Relaxed structures from a DFT study of H2O adsorbed on bare rutile TiO2(110)

They can include metastable forms and reference structures, such as a clean host or a free molecule. Learned potentials proposed many of the starting structures, and made any amorphous part.

A slab (H14O79Ti36), relaxed in r2SCAN+rVV10 with the first 54 atoms held:
129
Lattice="10.9719 0 0 3.3121 10.4601 0 0 0 27" pbc="T T F"
H 0.693 0.504 5
H 3.074 2.247 5
H 5.455 3.991 5
H 7.835 5.734 5
H 10.216 7.477 5
H 12.597 9.221 5
H 6.201 1.511 5.433
O 2.484 1.582 5.391
O 4.865 3.325 5.391
H 8.581 3.255 5.433
H 10.962 4.998 5.433
O 7.245 5.068 5.391
H 2.371 6.741 5.433
O 9.626 6.812 5.391
H 4.751 8.485 5.433
O 12.007 8.555 5.391
H 7.132 10.228 5.433
O 3.415 10.299 5.391
O 6.676 0.872 6.001
O 9.057 2.615 6.001
O 11.438 4.358 6.001
O 2.846 6.102 6.001
O 5.227 7.845 6.001
O 7.608 9.588 6.001
Ti 0 0 7.27
Ti 5.486 0 7.27
O 9.032 0.152 7.27
O 4.321 1.591 7.27
Ti 2.381 1.743 7.27
Ti 7.867 1.743 7.27
O 11.413 1.895 7.27
O 6.701 3.335 7.27
Ti 4.761 3.487 7.27
Ti 10.247 3.487 7.27
O 2.821 3.639 7.27
O 9.082 5.078 7.27
Ti 1.656 5.23 7.27
Ti 7.142 5.23 7.27
O 5.202 5.382 7.27
O 11.463 6.821 7.27
Ti 4.037 6.973 7.27
Ti 9.523 6.973 7.27
O 7.583 7.125 7.27
O 2.871 8.565 7.27
Ti 6.417 8.717 7.27
Ti 11.903 8.717 7.27
O 9.963 8.869 7.27
O 5.252 10.308 7.27
O 6.676 0.872 8.538
O 9.057 2.615 8.538
O 11.438 4.358 8.538
O 2.846 6.102 8.538
O 5.227 7.845 8.538
O 7.608 9.588 8.538
O 2.395 1.716 9.305
O 4.789 3.471 9.301
O 7.168 5.211 9.308
O 9.546 6.953 9.302
O 11.941 8.706 9.308
O 3.335 10.441 9.316
Ti 3.601 2.566 10.44
Ti 10.768 7.814 10.443
Ti 1.216 0.81 10.504
O 11.024 2.437 10.548
O 2.434 4.178 10.534
Ti 5.994 4.314 10.468
O 4.816 5.916 10.536
Ti 8.38 6.061 10.467
O 7.2 7.662 10.535
O 9.578 9.409 10.534
Ti 13.157 9.56 10.51
O 8.643 0.693 10.554
O 4.74 1.025 10.565
O 7.123 2.769 10.568
O 9.506 4.514 10.569
O 11.885 6.255 10.567
O 3.295 7.997 10.58
O 5.677 9.741 10.578
Ti 6.711 0.836 10.681
Ti 9.095 2.576 10.686
Ti 11.473 4.318 10.681
Ti 2.88 6.062 10.674
Ti 5.267 7.799 10.679
Ti 7.647 9.549 10.673
O 2.394 1.766 11.826
O 4.775 3.483 11.841
O 7.157 5.223 11.847
O 9.534 6.969 11.842
O 11.894 8.711 11.831
O 0.014 0.002 11.869
O 6.699 0.842 12.53
O 9.088 2.592 12.534
O 11.473 4.321 12.533
O 2.886 6.052 12.524
O 5.284 7.779 12.52
O 7.658 9.54 12.522
Ti 2.412 1.72 13.613
Ti 4.781 3.469 13.632
Ti 7.17 5.207 13.64
Ti 9.545 6.958 13.633
Ti 11.927 8.689 13.622
O 2.848 8.539 13.838
O 5.306 10.335 13.831
Ti 3.33 10.434 13.751
O 9.075 0.08 13.947
O 4.322 1.613 13.943
O 11.451 6.831 13.941
Ti 7.89 1.725 14.011
O 11.486 1.828 14.003
O 6.699 3.354 13.958
Ti 10.272 3.467 14.013
O 2.888 3.585 13.978
O 9.078 5.094 13.959
Ti 1.68 5.201 14.008
O 5.264 5.328 13.991
Ti 4.058 6.934 13.984
O 7.628 7.059 13.991
Ti 6.457 8.699 13.982
O 10.008 8.799 13.978
Ti 8.831 10.437 14.007
O 6.7 0.851 15.076
O 9.09 2.581 15.079
O 11.462 4.339 15.08
O 2.867 6.1 15.068
O 5.173 7.931 15.075
O 7.612 9.58 15.069
H 4.156 9.254 15.905
O 3.535 10.019 15.894
H 0.596 0.246 16.457

A slab (H14O79Ti36), relaxed in r2SCAN+rVV10 with the first 54 atoms held:
129
Lattice="10.9719 0 0 3.3121 10.4601 0 0 0 27" pbc="T T F"
H 0.693 0.504 5
H 3.074 2.247 5
H 5.455 3.991 5
H 7.835 5.734 5
H 10.216 7.477 5
H 12.597 9.221 5
H 6.201 1.511 5.433
O 2.484 1.582 5.391
O 4.865 3.325 5.391
H 8.581 3.255 5.433
H 10.962 4.998 5.433
O 7.245 5.068 5.391
H 2.371 6.741 5.433
O 9.626 6.812 5.391
H 4.751 8.485 5.433
O 12.007 8.555 5.391
H 7.132 10.228 5.433
O 3.415 10.299 5.391
O 6.676 0.872 6.001
O 9.057 2.615 6.001
O 11.438 4.358 6.001
O 2.846 6.102 6.001
O 5.227 7.845 6.001
O 7.608 9.588 6.001
Ti 0 0 7.27
Ti 5.486 0 7.27
O 9.032 0.152 7.27
O 4.321 1.591 7.27
Ti 2.381 1.743 7.27
Ti 7.867 1.743 7.27
O 11.413 1.895 7.27
O 6.701 3.335 7.27
Ti 4.761 3.487 7.27
Ti 10.247 3.487 7.27
O 2.821 3.639 7.27
O 9.082 5.078 7.27
Ti 1.656 5.23 7.27
Ti 7.142 5.23 7.27
O 5.202 5.382 7.27
O 11.463 6.821 7.27
Ti 4.037 6.973 7.27
Ti 9.523 6.973 7.27
O 7.583 7.125 7.27
O 2.871 8.565 7.27
Ti 6.417 8.717 7.27
Ti 11.903 8.717 7.27
O 9.963 8.869 7.27
O 5.252 10.308 7.27
O 6.676 0.872 8.538
O 9.057 2.615 8.538
O 11.438 4.358 8.538
O 2.846 6.102 8.538
O 5.227 7.845 8.538
O 7.608 9.588 8.538
O 2.394 1.716 9.308
O 4.788 3.47 9.302
O 7.167 5.211 9.308
O 9.544 6.953 9.301
O 11.94 8.707 9.305
O 3.338 10.445 9.317
Ti 3.598 2.57 10.443
Ti 10.766 7.816 10.44
O 8.643 0.694 10.548
Ti 1.215 0.816 10.509
O 2.433 4.177 10.535
Ti 5.992 4.314 10.468
O 4.816 5.917 10.536
Ti 8.376 6.064 10.468
O 7.2 7.663 10.536
O 9.576 9.409 10.534
Ti 13.158 9.561 10.505
O 4.743 1.026 10.567
O 11.024 2.438 10.555
O 7.121 2.769 10.569
O 9.503 4.514 10.568
O 11.885 6.259 10.565
O 3.294 7.997 10.578
O 5.675 9.741 10.579
Ti 6.711 0.835 10.681
Ti 9.092 2.577 10.686
Ti 11.469 4.324 10.681
Ti 2.881 6.063 10.673
Ti 5.266 7.802 10.679
Ti 7.644 9.554 10.674
O 2.402 1.761 11.832
O 4.775 3.484 11.842
O 7.156 5.224 11.847
O 9.535 6.97 11.842
O 11.89 8.721 11.826
O 3.319 10.457 11.87
O 6.711 0.836 12.533
O 9.079 2.588 12.534
O 11.468 4.337 12.53
O 2.885 6.048 12.522
O 5.282 7.781 12.521
O 7.653 9.545 12.524
Ti 2.411 1.722 13.622
Ti 4.78 3.471 13.633
Ti 7.166 5.207 13.64
Ti 9.545 6.959 13.632
Ti 11.928 8.691 13.614
O 2.84 8.532 13.832
O 5.295 10.333 13.839
Ti 3.342 10.447 13.75
O 4.325 1.615 13.941
O 11.479 1.843 13.945
O 11.452 6.837 13.944
O 9.085 0.072 14.003
Ti 7.889 1.726 14.013
O 6.698 3.354 13.96
Ti 10.269 3.471 14.01
O 2.885 3.586 13.978
O 9.075 5.096 13.958
Ti 1.679 5.202 14.007
O 5.263 5.33 13.991
Ti 4.052 6.942 13.982
O 7.626 7.061 13.992
Ti 6.46 8.695 13.984
O 10.005 8.8 13.978
Ti 8.83 10.438 14.009
O 6.698 0.852 15.08
O 9.09 2.584 15.079
O 11.461 4.339 15.076
O 2.864 6.105 15.069
O 5.173 7.931 15.075
O 7.614 9.579 15.068
H 4.223 9.306 15.907
O 3.679 10.127 15.894
H 13.887 9.98 16.461
